Relaxed structures from a DFT study of gaseous WCl5(NEtMe); name: pentachloro(ethylmethylamido)tungsten

They can include metastable forms and fragments. An ion may have rearranged or come apart. Learned potentials proposed many of the starting structures.

The neutral form of WCl5(NEtMe) (3 C, 5 Cl, 8 H, 1 N and 1 W atoms, singlet), relaxed in ωB97X-D3(BJ):
18
pbc="F F F"
W 0.183 -0.106 -1.9
Cl 0.755 2.103 -2.144
Cl -1.952 0.364 -2.618
Cl 2.351 -0.535 -1.27
Cl -0.361 -2.336 -1.691
Cl 0.744 -0.534 -4.111
C 0.994 -0.026 1.983
C 0.429 0.889 0.902
N -0.378 0.14 -0.083
C -1.576 -0.449 0.502
H 1.632 0.561 2.659
H 1.608 -0.819 1.532
H 0.202 -0.493 2.586
H 1.239 1.405 0.379
H -0.229 1.662 1.334
H -2.39 -0.447 -0.234
H -1.37 -1.496 0.781
H -1.882 0.118 1.393

The cation of WCl5(NEtMe) (3 C, 5 Cl, 8 H, 1 N and 1 W atoms, charge +1, doublet), relaxed in ωB97X-D3(BJ):
18
pbc="F F F"
W 0.839 0.528 1.891
Cl 1.087 -1.693 2.178
Cl 0.257 2.549 1.087
Cl 1.999 1.208 3.635
Cl -1.109 0.421 3.015
Cl 2.602 0.515 0.491
C 0.462 -0.115 -2.183
C 0.194 -0.971 -0.935
N -0.353 -0.159 0.141
C -1.761 0.13 0.002
H -0.461 0.329 -2.581
H 0.891 -0.764 -2.96
H 1.178 0.689 -1.969
H -0.543 -1.758 -1.169
H 1.119 -1.449 -0.593
H -2.072 0.084 -1.05
H -2.013 1.104 0.439
H -2.315 -0.648 0.561

The anion of WCl5(NEtMe) (3 C, 5 Cl, 8 H, 1 N and 1 W atoms, charge -1, doublet), relaxed in ωB97X-D3(BJ):
18
pbc="F F F"
W 0.155 -0.116 -1.908
Cl 0.722 2.152 -2.159
Cl -2.014 0.365 -2.67
Cl 2.369 -0.595 -1.258
Cl -0.384 -2.396 -1.733
Cl 0.818 -0.5 -4.19
C 1 -0.029 2.002
C 0.433 0.88 0.912
N -0.372 0.152 -0.066
C -1.572 -0.432 0.512
H 1.662 0.549 2.668
H 1.589 -0.837 1.543
H 0.207 -0.479 2.62
H 1.251 1.381 0.384
H -0.199 1.673 1.358
H -2.342 -0.552 -0.26
H -1.357 -1.431 0.932
H -1.966 0.217 1.313

The neutral form of WCl4(NEtMe) (3 C, 4 Cl, 8 H, 1 N and 1 W atoms, doublet), relaxed in ωB97X-D3(BJ):
17
pbc="F F F"
W 0.228 1.24 1.462
Cl 0.879 -0.08 3.226
Cl -1.936 0.833 2.141
Cl 2.283 2.259 1.671
Cl -0.547 3.282 0.742
C -1.429 -1.2 -1.004
C -0.668 0.117 -1.058
N 0.405 0.181 -0.044
C 1.581 -0.664 -0.264
H -0.782 -2.059 -1.232
H -1.874 -1.344 -0.008
H -2.242 -1.184 -1.746
H -1.349 0.962 -0.884
H -0.192 0.281 -2.04
H 2.006 -0.437 -1.254
H 1.297 -1.725 -0.211
H 2.339 -0.463 0.503

The cation of WCl4(NEtMe) (3 C, 4 Cl, 8 H, 1 N and 1 W atoms, charge +1, singlet), relaxed in ωB97X-D3(BJ):
17
pbc="F F F"
W 0.246 1.256 1.463
Cl 1.132 0.438 3.331
Cl -1.78 0.513 2.157
Cl 2.242 2.253 1.068
Cl -0.743 3.199 1.007
C -1.458 -1.153 -1.068
C -0.645 0.134 -1.052
N 0.379 0.122 0.031
C 1.546 -0.754 -0.158
H -0.842 -2.029 -1.313
H -1.957 -1.322 -0.103
H -2.235 -1.064 -1.841
H -1.297 1.005 -0.895
H -0.094 0.3 -1.992
H 2.189 -0.298 -0.928
H 1.201 -1.746 -0.481
H 2.115 -0.856 0.774

The anion of WCl4(NEtMe) (3 C, 4 Cl, 8 H, 1 N and 1 W atoms, charge -1, triplet), relaxed in ωB97X-D3(BJ):
17
pbc="F F F"
W 0.817 -1.374 -1.205
Cl -1.113 -2.665 -0.544
Cl 2.096 -2.763 0.171
Cl 2.856 -0.423 -2.072
Cl 0.004 -1.379 -3.397
C -1.483 0.2 1.493
C -1.122 0.509 0.042
N 0.277 0.204 -0.281
C 1.191 1.249 0.168
H -0.864 0.774 2.202
H -2.54 0.45 1.687
H -1.338 -0.872 1.686
H -1.77 -0.072 -0.626
H -1.296 1.58 -0.182
H 1.031 2.179 -0.409
H 2.23 0.934 0.031
H 1.025 1.47 1.237
